Relaxed structures from a DFT study of P at the Σ11 (113)[1-10] symmetric tilt grain boundary in fcc Rh

They can include metastable forms and reference structures, such as a clean host or a free molecule. Learned potentials proposed many of the starting structures, and made any amorphous part.

A periodic cell (PRh168), relaxed in r2SCAN with the first 21 atoms held:
169
Lattice="9.4061 4.4566 0 0 8.9132 0 0 0 27.7499" pbc="T T T"
Rh 1.344 3.24 0
Rh 4.031 3.24 0
Rh 6.719 3.24 0
Rh 0 7.696 0
Rh 2.687 7.696 0
Rh 5.375 7.696 0
Rh 8.062 7.696 0
Rh 0 1.211 1.266
Rh 1.344 5.667 1.266
Rh 4.031 5.668 1.266
Rh 6.719 5.668 1.266
Rh 2.687 10.124 1.266
Rh 5.375 10.124 1.266
Rh 8.062 10.124 1.266
Rh 0 1.211 26.484
Rh 1.344 5.667 26.484
Rh 4.031 5.668 26.484
Rh 6.719 5.668 26.484
Rh 2.687 10.124 26.484
Rh 5.375 10.124 26.484
Rh 8.062 10.124 26.484
Rh -0.001 3.651 2.32
Rh 2.686 3.651 2.319
Rh 5.372 3.651 2.319
Rh 1.342 8.106 2.319
Rh 4.029 8.107 2.319
Rh 6.718 8.107 2.318
Rh 8.06 12.563 2.318
Rh 1.343 1.631 3.497
Rh 0 6.087 3.499
Rh 2.687 6.088 3.499
Rh 5.374 6.087 3.499
Rh 8.061 6.087 3.497
Rh 4.031 10.544 3.497
Rh 6.719 10.544 3.497
Rh 1.344 4.055 4.634
Rh 4.03 4.055 4.634
Rh 6.717 4.055 4.63
Rh 0 8.511 4.63
Rh 2.687 8.512 4.631
Rh 5.374 8.511 4.63
Rh 8.062 8.512 4.63
Rh 2.686 2.031 5.774
Rh 1.343 6.489 5.777
Rh 4.029 6.489 5.777
Rh 6.714 6.487 5.773
Rh 9.405 6.488 5.773
Rh 5.373 10.945 5.773
Rh 8.063 10.944 5.773
Rh 0.001 4.466 6.918
Rh 2.686 4.466 6.92
Rh 5.372 4.466 6.918
Rh 8.063 4.465 6.913
Rh 1.344 8.921 6.916
Rh 4.029 8.921 6.916
Rh 6.716 8.921 6.913
Rh 8.053 6.897 8.045
Rh 6.728 11.354 8.045
Rh 1.341 2.439 8.055
Rh 4.034 2.439 8.055
Rh 0.004 6.899 8.061
Rh 2.688 6.895 8.065
Rh 5.372 6.899 8.062
Rh 1.343 4.871 9.212
Rh 4.031 4.871 9.213
Rh 6.722 4.879 9.199
Rh 9.404 4.873 9.199
Rh 2.687 9.321 9.195
Rh 5.376 9.33 9.199
Rh 8.057 9.336 9.199
Rh 2.687 2.824 10.312
Rh 5.392 2.849 10.305
Rh 6.718 7.309 10.337
Rh 9.386 7.306 10.304
Rh 8.061 11.766 10.336
Rh 1.34 7.291 10.352
Rh 4.033 7.291 10.352
Rh 1.341 0.801 11.496
Rh 2.687 5.288 11.503
Rh 5.407 5.29 11.503
Rh 8.062 5.299 11.52
Rh 4.033 9.713 11.495
Rh 9.373 9.746 11.503
Rh 6.718 9.756 11.521
Rh 1.244 3.159 12.55
Rh 4.129 3.159 12.55
Rh 6.734 3.277 12.597
Rh 5.395 7.748 12.581
Rh 8.045 7.734 12.596
Rh 2.685 7.758 12.589
Rh 9.384 12.204 12.58
P 2.686 4.216 13.873
Rh 6.735 5.692 13.873
Rh 9.376 5.658 13.873
Rh 1.225 5.843 13.874
Rh 4.146 5.844 13.875
Rh 2.686 10.1 13.873
Rh 5.4 10.114 13.874
Rh 8.041 10.148 13.874
Rh 1.244 3.159 15.199
Rh 4.129 3.16 15.199
Rh 6.734 3.278 15.154
Rh 5.395 7.747 15.17
Rh 8.045 7.734 15.153
Rh 2.685 7.758 15.162
Rh 9.383 12.205 15.169
Rh 2.688 5.289 16.246
Rh 5.408 5.292 16.245
Rh 8.063 5.301 16.228
Rh 9.374 9.748 16.246
Rh 6.719 9.758 16.228
Rh 1.341 0.802 16.253
Rh 4.034 9.715 16.253
Rh 2.688 2.825 17.437
Rh 5.393 2.85 17.443
Rh 1.34 7.292 17.397
Rh 4.034 7.292 17.396
Rh 6.719 7.31 17.412
Rh 9.387 7.307 17.444
Rh 8.062 11.767 17.413
Rh 1.344 4.87 18.537
Rh 4.031 4.87 18.537
Rh 6.723 4.878 18.55
Rh 9.404 4.872 18.551
Rh 2.688 9.32 18.555
Rh 5.377 9.329 18.551
Rh 8.058 9.335 18.551
Rh 1.341 2.439 19.694
Rh 4.034 2.439 19.694
Rh 0.004 6.9 19.688
Rh 2.688 6.896 19.684
Rh 5.372 6.9 19.688
Rh 8.053 6.898 19.704
Rh 6.729 11.354 19.705
Rh 0.001 4.466 20.831
Rh 2.687 4.466 20.83
Rh 5.373 4.466 20.831
Rh 8.063 4.465 20.836
Rh 1.345 8.921 20.834
Rh 4.03 8.921 20.834
Rh 6.717 8.922 20.836
Rh 2.686 2.031 21.976
Rh 1.344 6.489 21.973
Rh 4.029 6.489 21.973
Rh 6.715 6.487 21.977
Rh 9.405 6.488 21.977
Rh 5.373 10.944 21.977
Rh 8.063 10.944 21.977
Rh 1.344 4.057 23.115
Rh 4.03 4.057 23.116
Rh 6.717 4.056 23.119
Rh 0 8.513 23.12
Rh 2.687 8.514 23.118
Rh 5.374 8.513 23.12
Rh 8.062 8.513 23.119
Rh 1.342 1.631 24.253
Rh 0 6.087 24.252
Rh 2.687 6.088 24.251
Rh 5.373 6.087 24.252
Rh 8.061 6.087 24.253
Rh 4.031 10.544 24.253
Rh 6.719 10.544 24.253
Rh 2.686 3.65 25.431
Rh 5.372 3.649 25.431
Rh 1.342 8.106 25.431
Rh 4.029 8.106 25.431
Rh 6.717 8.105 25.432
Rh 9.405 8.106 25.431
Rh 8.06 12.562 25.432

A periodic cell (PRh167), relaxed in r2SCAN with the first 21 atoms held:
168
Lattice="9.4061 4.4566 0 0 8.9132 0 0 0 27.7499" pbc="T T T"
Rh 1.344 3.24 0
Rh 4.031 3.24 0
Rh 6.719 3.24 0
Rh 0 7.696 0
Rh 2.687 7.696 0
Rh 5.375 7.696 0
Rh 8.062 7.696 0
Rh 0 1.211 1.266
Rh 1.344 5.667 1.266
Rh 4.031 5.668 1.266
Rh 6.719 5.668 1.266
Rh 2.687 10.124 1.266
Rh 5.375 10.124 1.266
Rh 8.062 10.124 1.266
Rh 0 1.211 26.484
Rh 1.344 5.667 26.484
Rh 4.031 5.668 26.484
Rh 6.719 5.668 26.484
Rh 2.687 10.124 26.484
Rh 5.375 10.124 26.484
Rh 8.062 10.124 26.484
Rh 2.686 3.65 2.327
Rh 5.373 3.651 2.328
Rh 1.342 8.106 2.328
Rh 4.03 8.106 2.328
Rh 6.717 8.108 2.328
Rh 9.404 8.107 2.327
Rh 8.06 12.562 2.328
Rh 1.343 1.629 3.509
Rh -0.001 6.086 3.51
Rh 2.687 6.086 3.51
Rh 5.376 6.086 3.511
Rh 8.062 6.086 3.509
Rh 4.03 10.542 3.508
Rh 6.716 10.543 3.511
Rh 1.343 4.053 4.649
Rh 4.029 4.053 4.648
Rh 0 8.51 4.649
Rh 2.686 8.509 4.649
Rh 5.373 8.509 4.65
Rh 8.063 8.51 4.647
Rh 6.719 4.053 4.65
Rh 0 2.029 5.794
Rh 2.684 2.028 5.794
Rh 1.342 6.485 5.798
Rh 4.029 6.484 5.795
Rh 6.718 6.485 5.795
Rh 5.371 10.941 5.795
Rh 8.061 10.941 5.795
Rh 2.687 4.46 6.944
Rh 5.374 4.46 6.941
Rh 8.063 4.46 6.94
Rh 1.343 8.919 6.947
Rh 4.029 8.916 6.941
Rh 6.718 8.917 6.941
Rh 9.404 8.916 6.944
Rh 1.343 2.438 8.09
Rh 4.036 2.433 8.079
Rh 2.689 6.893 8.092
Rh 5.376 6.889 8.089
Rh 8.056 6.89 8.079
Rh 6.717 11.345 8.089
Rh 9.404 11.35 8.093
Rh 0.003 0.417 9.24
Rh 1.343 4.879 9.232
Rh 4.03 4.868 9.236
Rh 6.717 4.865 9.235
Rh 2.681 9.33 9.24
Rh 5.374 9.322 9.235
Rh 8.062 9.324 9.236
Rh 0.004 2.836 10.381
Rh 2.681 2.836 10.378
Rh 5.369 2.837 10.372
Rh 1.342 7.293 10.384
Rh 4.029 7.298 10.366
Rh 6.722 7.293 10.372
Rh 8.061 11.754 10.367
Rh 8.057 5.269 11.547
Rh 4.034 9.725 11.546
Rh 1.343 0.878 11.616
Rh 0.012 5.247 11.587
Rh 2.674 5.248 11.586
Rh 5.362 5.269 11.554
Rh 6.73 9.726 11.554
P 1.347 3.361 12.405
Rh 4.015 3.223 12.629
Rh 6.713 3.251 12.612
Rh 2.697 7.715 12.606
Rh 5.376 7.708 12.612
Rh 8.073 7.68 12.629
Rh 9.393 12.172 12.605
Rh 9.367 5.635 13.885
Rh 4.037 5.673 13.884
Rh 6.704 5.67 13.881
Rh 1.34 5.767 13.888
Rh 2.719 10.091 13.885
Rh 5.383 10.127 13.88
Rh 8.05 10.129 13.884
Rh 1.341 3.284 14.757
Rh 6.716 3.255 15.148
Rh 2.694 7.719 15.148
Rh 5.372 7.712 15.148
Rh 9.394 12.175 15.148
Rh 4.035 3.252 15.152
Rh 8.053 7.707 15.151
Rh 1.342 0.847 16.169
Rh 0.014 5.257 16.178
Rh 2.672 5.258 16.178
Rh 5.372 5.271 16.206
Rh 8.065 5.275 16.213
Rh 4.026 9.732 16.213
Rh 6.719 9.727 16.206
Rh 0.015 2.839 17.355
Rh 2.668 2.839 17.354
Rh 5.374 2.835 17.384
Rh 1.342 7.286 17.375
Rh 4.025 7.288 17.384
Rh 6.716 7.291 17.384
Rh 8.065 11.744 17.384
Rh 0.005 0.414 18.511
Rh 1.342 4.867 18.506
Rh 4.024 4.865 18.512
Rh 6.719 4.862 18.522
Rh 2.679 9.327 18.511
Rh 5.371 9.319 18.522
Rh 8.066 9.322 18.512
Rh 1.343 2.441 19.648
Rh 4.026 2.437 19.656
Rh 0 6.893 19.663
Rh 2.686 6.892 19.663
Rh 5.373 6.89 19.664
Rh 8.066 6.893 19.656
Rh 6.719 11.346 19.665
Rh 0 4.46 20.807
Rh 2.684 4.46 20.807
Rh 5.372 4.459 20.808
Rh 8.064 4.459 20.811
Rh 1.342 8.918 20.805
Rh 4.027 8.915 20.811
Rh 6.717 8.915 20.808
Rh 6.722 6.484 21.948
Rh 5.367 10.941 21.948
Rh 0 2.028 21.954
Rh 2.683 2.028 21.954
Rh 1.341 6.484 21.956
Rh 4.029 6.483 21.957
Rh 8.06 10.939 21.957
Rh 1.342 4.054 23.101
Rh 4.029 4.054 23.1
Rh 6.717 4.053 23.099
Rh 2.686 8.51 23.101
Rh 5.373 8.51 23.099
Rh 8.062 8.51 23.1
Rh 9.405 12.967 23.102
Rh 1.342 1.629 24.242
Rh 2.687 6.085 24.242
Rh 5.375 6.085 24.24
Rh 8.06 6.086 24.241
Rh 4.03 10.542 24.241
Rh 6.716 10.542 24.24
Rh 9.405 10.541 24.242
Rh 2.686 3.649 25.423
Rh 5.373 3.649 25.422
Rh 1.342 8.105 25.423
Rh 4.029 8.105 25.422
Rh 6.716 8.106 25.421
Rh 9.404 8.106 25.423
Rh 8.059 12.562 25.422

A periodic cell (PRh167), relaxed in r2SCAN with the first 21 atoms held:
168
Lattice="9.4061 4.4566 0 0 8.9132 0 0 0 27.7499" pbc="T T T"
Rh 1.344 3.24 0
Rh 4.031 3.24 0
Rh 6.719 3.24 0
Rh 0 7.696 0
Rh 2.687 7.696 0
Rh 5.375 7.696 0
Rh 8.062 7.696 0
Rh 0 1.211 1.266
Rh 1.344 5.667 1.266
Rh 4.031 5.668 1.266
Rh 6.719 5.668 1.266
Rh 2.687 10.124 1.266
Rh 5.375 10.124 1.266
Rh 8.062 10.124 1.266
Rh 0 1.211 26.484
Rh 1.344 5.667 26.484
Rh 4.031 5.668 26.484
Rh 6.719 5.668 26.484
Rh 2.687 10.124 26.484
Rh 5.375 10.124 26.484
Rh 8.062 10.124 26.484
Rh 2.686 3.649 2.325
Rh 5.374 3.651 2.327
Rh 1.342 8.106 2.324
Rh 4.031 8.107 2.325
Rh 6.716 8.107 2.327
Rh 9.404 8.106 2.325
Rh 8.06 12.563 2.325
Rh 1.343 1.629 3.507
Rh -0.001 6.085 3.504
Rh 2.687 6.084 3.504
Rh 5.375 6.086 3.506
Rh 8.062 6.087 3.505
Rh 4.03 10.543 3.505
Rh 6.718 10.543 3.506
Rh 1.343 4.052 4.646
Rh 4.032 4.052 4.645
Rh -0.001 8.509 4.641
Rh 2.686 8.509 4.641
Rh 8.06 8.509 4.645
Rh 6.723 4.056 4.653
Rh 5.368 8.512 4.653
Rh 2.687 2.028 5.79
Rh 1.342 6.484 5.788
Rh 4.028 6.485 5.786
Rh 6.714 6.485 5.789
Rh 9.403 6.485 5.79
Rh 5.375 10.942 5.789
Rh 8.062 10.941 5.786
Rh 2.689 4.46 6.935
Rh 5.375 4.461 6.936
Rh 8.061 4.462 6.936
Rh 1.342 8.917 6.932
Rh 4.029 8.918 6.936
Rh 6.716 8.918 6.936
Rh 9.402 8.917 6.935
Rh 1.343 2.444 8.083
Rh 4.04 2.435 8.079
Rh 0 6.897 8.072
Rh 2.687 6.897 8.072
Rh 5.37 6.884 8.089
Rh 8.053 6.892 8.078
Rh 6.723 11.34 8.089
Rh 0.014 0.419 9.226
Rh 1.343 4.877 9.23
Rh 4.024 4.869 9.23
Rh 6.722 4.871 9.231
Rh 2.671 9.331 9.225
Rh 5.368 9.327 9.231
Rh 8.067 9.325 9.23
Rh 2.689 2.833 10.344
Rh 1.343 7.296 10.344
Rh 9.401 7.289 10.344
Rh 5.378 2.839 10.368
Rh 4.02 7.3 10.358
Rh 6.712 7.296 10.368
Rh 8.07 11.757 10.358
Rh 8.098 5.285 11.527
Rh 3.99 9.741 11.528
Rh 0.007 5.268 11.56
Rh 2.678 5.267 11.56
Rh 5.372 5.276 11.551
Rh 6.719 9.733 11.551
P 1.345 0.753 11.996
Rh 1.341 3.155 12.561
Rh 4.033 3.257 12.601
Rh 6.729 3.26 12.605
Rh 0.01 7.736 12.586
Rh 2.675 7.732 12.587
Rh 5.361 7.716 12.605
Rh 8.057 7.714 12.601
Rh 1.341 5.686 13.874
Rh 4.032 5.673 13.88
Rh 6.717 5.686 13.88
Rh 9.386 5.696 13.905
Rh 5.371 10.142 13.88
Rh 8.056 10.13 13.88
Rh 2.701 10.152 13.906
Rh 1.341 3.272 15.14
Rh 4.036 3.265 15.14
Rh 6.719 3.261 15.137
Rh 2.687 7.708 15.144
Rh 5.37 7.717 15.137
Rh 8.053 7.72 15.14
Rh 9.402 12.165 15.143
Rh 1.343 0.816 16.212
Rh 0 5.275 16.194
Rh 2.686 5.275 16.195
Rh 5.375 5.28 16.205
Rh 8.053 5.272 16.219
Rh 4.039 9.729 16.219
Rh 6.717 9.737 16.205
Rh 2.687 2.839 17.382
Rh 5.376 2.841 17.383
Rh 1.342 7.292 17.385
Rh 4.03 7.295 17.384
Rh 6.715 7.297 17.383
Rh 9.404 7.295 17.382
Rh 8.061 11.751 17.384
Rh 1.342 4.871 18.522
Rh 4.029 4.87 18.524
Rh 6.716 4.871 18.526
Rh 9.405 4.869 18.524
Rh 2.686 9.326 18.524
Rh 5.376 9.328 18.526
Rh 8.062 9.326 18.523
Rh 1.343 2.44 19.666
Rh 4.03 2.439 19.666
Rh 0 6.896 19.668
Rh 2.686 6.896 19.668
Rh 5.374 6.896 19.669
Rh 8.063 6.896 19.666
Rh 6.718 11.353 19.669
Rh 2.687 4.463 20.814
Rh 5.374 4.463 20.813
Rh 8.061 4.463 20.816
Rh 1.342 8.92 20.815
Rh 4.03 8.919 20.816
Rh 6.717 8.92 20.812
Rh 9.405 8.92 20.814
Rh 2.685 2.03 21.959
Rh 1.342 6.486 21.959
Rh 4.029 6.486 21.96
Rh 6.717 6.487 21.96
Rh 9.404 6.486 21.959
Rh 5.372 10.943 21.96
Rh 8.06 10.942 21.96
Rh 1.342 4.056 23.105
Rh 4.029 4.055 23.105
Rh 6.716 4.056 23.104
Rh 2.686 8.512 23.106
Rh 5.375 8.512 23.104
Rh 8.062 8.511 23.105
Rh 9.405 12.968 23.106
Rh 1.342 1.63 24.244
Rh 2.686 6.087 24.244
Rh 5.373 6.087 24.244
Rh 8.061 6.086 24.244
Rh 4.03 10.543 24.244
Rh 6.718 10.544 24.244
Rh 9.405 10.543 24.244
Rh 2.686 3.649 25.426
Rh 5.373 3.65 25.425
Rh 1.342 8.106 25.425
Rh 4.029 8.106 25.426
Rh 6.716 8.106 25.425
Rh 9.404 8.105 25.426
Rh 8.061 12.563 25.425

A periodic cell (PRh167), relaxed in r2SCAN with the first 21 atoms held:
168
Lattice="9.4061 4.4566 0 0 8.9132 0 0 0 27.7499" pbc="T T T"
Rh 1.344 3.24 0
Rh 4.031 3.24 0
Rh 6.719 3.24 0
Rh 0 7.696 0
Rh 2.687 7.696 0
Rh 5.375 7.696 0
Rh 8.062 7.696 0
Rh 0 1.211 1.266
Rh 1.344 5.667 1.266
Rh 4.031 5.668 1.266
Rh 6.719 5.668 1.266
Rh 2.687 10.124 1.266
Rh 5.375 10.124 1.266
Rh 8.062 10.124 1.266
Rh 0 1.211 26.484
Rh 1.344 5.667 26.484
Rh 4.031 5.668 26.484
Rh 6.719 5.668 26.484
Rh 2.687 10.124 26.484
Rh 5.375 10.124 26.484
Rh 8.062 10.124 26.484
Rh 2.686 3.649 2.326
Rh 5.373 3.65 2.326
Rh -0.001 3.65 2.325
Rh 1.343 8.106 2.327
Rh 4.029 8.106 2.327
Rh 6.716 8.106 2.326
Rh 8.062 12.563 2.326
Rh 1.344 1.629 3.507
Rh 2.687 6.085 3.509
Rh 5.375 6.085 3.508
Rh 8.062 6.085 3.507
Rh 4.03 10.542 3.507
Rh 6.717 10.542 3.507
Rh 9.405 10.542 3.508
Rh 1.342 4.051 4.649
Rh 4.031 4.051 4.65
Rh 6.719 4.052 4.646
Rh 0.001 8.508 4.647
Rh 5.373 8.508 4.647
Rh 8.061 8.509 4.647
Rh 2.686 8.51 4.652
Rh 2.685 2.031 5.79
Rh 1.34 6.485 5.796
Rh 4.031 6.485 5.795
Rh 6.717 6.481 5.793
Rh 9.398 6.482 5.78
Rh 5.379 10.939 5.78
Rh 8.06 10.937 5.793
Rh 2.687 4.472 6.934
Rh 5.376 4.461 6.941
Rh 8.063 4.46 6.944
Rh 1.346 8.923 6.941
Rh 4.027 8.923 6.942
Rh 6.716 8.916 6.944
Rh 9.403 8.917 6.94
Rh 1.344 2.434 8.098
Rh 4.03 2.434 8.098
Rh 2.687 6.891 8.086
Rh 5.376 6.901 8.08
Rh 8.065 6.895 8.083
Rh 6.715 11.351 8.082
Rh 9.404 11.357 8.08
Rh 4.018 4.85 9.25
Rh 6.713 4.869 9.23
Rh 9.401 4.864 9.237
Rh 5.377 9.32 9.236
Rh 8.067 9.326 9.23
Rh 1.356 4.849 9.251
Rh 2.687 9.352 9.268
P 2.685 2.907 10.107
Rh 0.015 2.83 10.375
Rh 5.356 2.83 10.375
Rh 1.341 7.29 10.364
Rh 4.029 7.29 10.364
Rh 6.713 7.29 10.369
Rh 8.064 11.747 10.37
Rh 1.345 0.818 11.55
Rh 0.001 5.264 11.559
Rh 2.686 5.271 11.559
Rh 5.372 5.263 11.558
Rh 8.058 5.269 11.551
Rh 4.027 9.731 11.55
Rh 6.721 9.725 11.551
Rh 1.376 3.239 12.573
Rh 3.993 3.239 12.571
Rh 6.712 3.248 12.61
Rh 0.002 7.709 12.61
Rh 2.685 7.71 12.609
Rh 5.368 7.709 12.609
Rh 8.065 7.705 12.61
Rh 1.344 5.676 13.878
Rh 4.024 5.675 13.878
Rh 6.71 5.692 13.866
Rh 9.399 5.689 13.871
Rh 2.684 10.124 13.865
Rh 5.375 10.145 13.871
Rh 8.065 10.149 13.865
Rh 1.341 3.252 15.124
Rh 4.029 3.252 15.123
Rh 6.716 3.255 15.14
Rh 2.685 7.706 15.14
Rh 5.372 7.713 15.14
Rh 8.06 7.712 15.14
Rh 9.404 12.17 15.14
Rh 1.34 0.817 16.196
Rh -0.001 5.271 16.197
Rh 2.687 5.27 16.198
Rh 5.373 5.272 16.197
Rh 8.06 5.272 16.198
Rh 4.032 9.73 16.195
Rh 6.719 9.729 16.197
Rh 2.686 2.841 17.365
Rh 5.373 2.835 17.377
Rh 1.342 7.293 17.379
Rh 4.03 7.293 17.378
Rh 6.716 7.292 17.379
Rh 9.404 7.291 17.377
Rh 8.061 11.748 17.379
Rh -0.001 0.411 18.518
Rh 1.342 4.868 18.517
Rh 4.03 4.868 18.517
Rh 6.717 4.866 18.519
Rh 2.686 9.326 18.516
Rh 5.373 9.325 18.519
Rh 8.061 9.323 18.519
Rh 1.345 2.438 19.658
Rh 4.028 2.438 19.658
Rh 2.687 6.895 19.663
Rh 5.374 6.894 19.664
Rh 8.062 6.893 19.664
Rh 6.717 11.35 19.665
Rh 9.405 11.35 19.664
Rh 2.686 4.462 20.809
Rh 5.373 4.46 20.809
Rh 8.061 4.461 20.811
Rh 1.342 8.918 20.809
Rh 4.029 8.918 20.809
Rh 6.716 8.918 20.811
Rh 9.405 8.917 20.809
Rh 2.685 2.029 21.956
Rh 1.341 6.485 21.956
Rh 4.029 6.484 21.956
Rh 6.717 6.485 21.957
Rh 9.404 6.485 21.957
Rh 5.372 10.941 21.957
Rh 8.06 10.941 21.957
Rh 1.342 4.055 23.102
Rh 4.03 4.054 23.102
Rh 6.717 4.054 23.102
Rh 2.686 8.511 23.101
Rh 5.373 8.511 23.102
Rh 8.061 8.511 23.102
Rh 9.405 12.967 23.102
Rh 1.343 1.629 24.242
Rh 2.686 6.086 24.242
Rh 5.374 6.086 24.242
Rh 8.062 6.086 24.242
Rh 4.03 10.543 24.242
Rh 6.717 10.543 24.242
Rh 9.405 10.543 24.242
Rh 2.686 3.649 25.424
Rh 5.372 3.649 25.424
Rh 1.342 8.106 25.423
Rh 4.029 8.106 25.423
Rh 6.716 8.106 25.424
Rh 9.404 8.106 25.423
Rh 8.06 12.562 25.424

A periodic cell (PRh167), relaxed in r2SCAN with the first 21 atoms held:
168
Lattice="9.4061 4.4566 0 0 8.9132 0 0 0 27.7499" pbc="T T T"
Rh 1.344 3.24 0
Rh 4.031 3.24 0
Rh 6.719 3.24 0
Rh 0 7.696 0
Rh 2.687 7.696 0
Rh 5.375 7.696 0
Rh 8.062 7.696 0
Rh 0 1.211 1.266
Rh 1.344 5.667 1.266
Rh 4.031 5.668 1.266
Rh 6.719 5.668 1.266
Rh 2.687 10.124 1.266
Rh 5.375 10.124 1.266
Rh 8.062 10.124 1.266
Rh 0 1.211 26.484
Rh 1.344 5.667 26.484
Rh 4.031 5.668 26.484
Rh 6.719 5.668 26.484
Rh 2.687 10.124 26.484
Rh 5.375 10.124 26.484
Rh 8.062 10.124 26.484
Rh 2.686 3.651 2.325
Rh 5.373 3.65 2.324
Rh 1.341 8.107 2.325
Rh 4.03 8.107 2.325
Rh 6.717 8.108 2.327
Rh 9.405 8.107 2.324
Rh 8.06 12.564 2.327
Rh 1.343 1.631 3.506
Rh 2.686 6.087 3.507
Rh 5.375 6.086 3.507
Rh 8.061 6.088 3.508
Rh 4.03 10.544 3.506
Rh 6.718 10.545 3.508
Rh 9.404 10.543 3.507
Rh 1.341 4.055 4.646
Rh 4.031 4.055 4.646
Rh 6.718 4.056 4.647
Rh 2.686 8.511 4.644
Rh 5.374 8.511 4.645
Rh 8.06 8.512 4.647
Rh 9.404 12.968 4.645
Rh 2.685 2.03 5.79
Rh 1.341 6.486 5.79
Rh 4.028 6.486 5.791
Rh 6.717 6.488 5.792
Rh 9.404 6.488 5.791
Rh 5.372 10.944 5.791
Rh 8.059 10.945 5.792
Rh 2.686 4.462 6.938
Rh 5.375 4.462 6.937
Rh 8.066 4.466 6.945
Rh 1.342 8.92 6.934
Rh 4.028 8.92 6.934
Rh 6.713 8.922 6.943
Rh 9.403 8.92 6.938
Rh 1.34 2.439 8.082
Rh 4.032 2.439 8.082
Rh 2.685 6.9 8.084
Rh 5.373 6.897 8.078
Rh 8.06 6.897 8.085
Rh 6.719 11.354 8.084
Rh 9.405 11.354 8.079
Rh 1.338 4.873 9.227
Rh 4.031 4.873 9.226
Rh 6.718 4.87 9.228
Rh 9.405 4.873 9.231
Rh 2.685 9.334 9.228
Rh 5.375 9.328 9.225
Rh 8.059 9.327 9.229
Rh 2.683 2.84 10.365
Rh 5.374 2.839 10.37
Rh 1.343 7.3 10.365
Rh 4.026 7.299 10.361
Rh 6.712 7.288 10.374
Rh 9.402 7.297 10.372
Rh 8.063 11.744 10.375
Rh 2.686 5.27 11.53
Rh 5.375 5.279 11.541
Rh 4.025 9.744 11.539
Rh 9.402 9.736 11.545
Rh 1.345 0.835 11.56
Rh 8.067 5.276 11.55
Rh 6.71 9.733 11.553
Rh 1.356 3.28 12.614
Rh 4.009 3.285 12.609
Rh 6.705 3.256 12.611
Rh 2.684 7.725 12.609
Rh 5.376 7.71 12.607
Rh 8.065 7.715 12.61
Rh 9.399 12.173 12.609
Rh 0.06 1.237 13.866
Rh 1.339 5.688 13.873
Rh 4.032 5.683 13.873
Rh 6.732 5.677 13.872
P 2.82 9.72 13.943
Rh 5.265 10.141 13.869
Rh 8.048 10.133 13.873
Rh 6.706 3.249 15.138
Rh 1.357 3.275 15.128
Rh 4.009 3.277 15.134
Rh 5.381 7.701 15.14
Rh 8.066 7.709 15.139
Rh 9.396 12.165 15.137
Rh 2.686 7.685 15.158
Rh 1.353 0.827 16.169
Rh 2.689 5.252 16.224
Rh 5.377 5.273 16.206
Rh 8.071 5.271 16.195
Rh 4.027 9.735 16.202
Rh 6.712 9.728 16.196
Rh 9.404 9.731 16.201
Rh 2.684 2.831 17.382
Rh 5.375 2.831 17.376
Rh 1.342 7.292 17.387
Rh 4.032 7.289 17.392
Rh 6.715 7.281 17.375
Rh 9.405 7.287 17.373
Rh 8.064 11.739 17.373
Rh -0.001 0.409 18.518
Rh 1.339 4.864 18.523
Rh 4.034 4.863 18.524
Rh 6.72 4.862 18.52
Rh 2.687 9.325 18.517
Rh 5.38 9.319 18.528
Rh 8.061 9.319 18.519
Rh 1.341 2.433 19.665
Rh 4.033 2.432 19.666
Rh 0 6.891 19.67
Rh 2.686 6.894 19.666
Rh 5.376 6.89 19.672
Rh 8.062 6.891 19.664
Rh 6.721 11.348 19.664
Rh 2.687 4.456 20.812
Rh 5.376 4.457 20.812
Rh 8.066 4.46 20.805
Rh 1.344 8.915 20.813
Rh 4.029 8.915 20.814
Rh 6.716 8.916 20.809
Rh 9.404 8.914 20.811
Rh -0.001 2.026 21.958
Rh 2.686 2.025 21.959
Rh 1.343 6.482 21.959
Rh 4.029 6.481 21.959
Rh 6.718 6.482 21.959
Rh 5.373 10.939 21.958
Rh 8.06 10.94 21.959
Rh 1.342 4.052 23.103
Rh 4.032 4.052 23.102
Rh 6.72 4.054 23.102
Rh 2.686 8.509 23.104
Rh 5.374 8.509 23.104
Rh 8.06 8.51 23.102
Rh 9.405 12.966 23.105
Rh 1.343 1.628 24.243
Rh 2.687 6.084 24.242
Rh 5.375 6.084 24.243
Rh 8.062 6.086 24.243
Rh 4.03 10.541 24.244
Rh 6.718 10.542 24.243
Rh 9.404 10.541 24.243
Rh 2.686 3.649 25.425
Rh 5.373 3.648 25.426
Rh 1.341 8.104 25.425
Rh 4.03 8.104 25.425
Rh 6.717 8.105 25.423
Rh 9.405 8.105 25.426
Rh 8.06 12.562 25.423
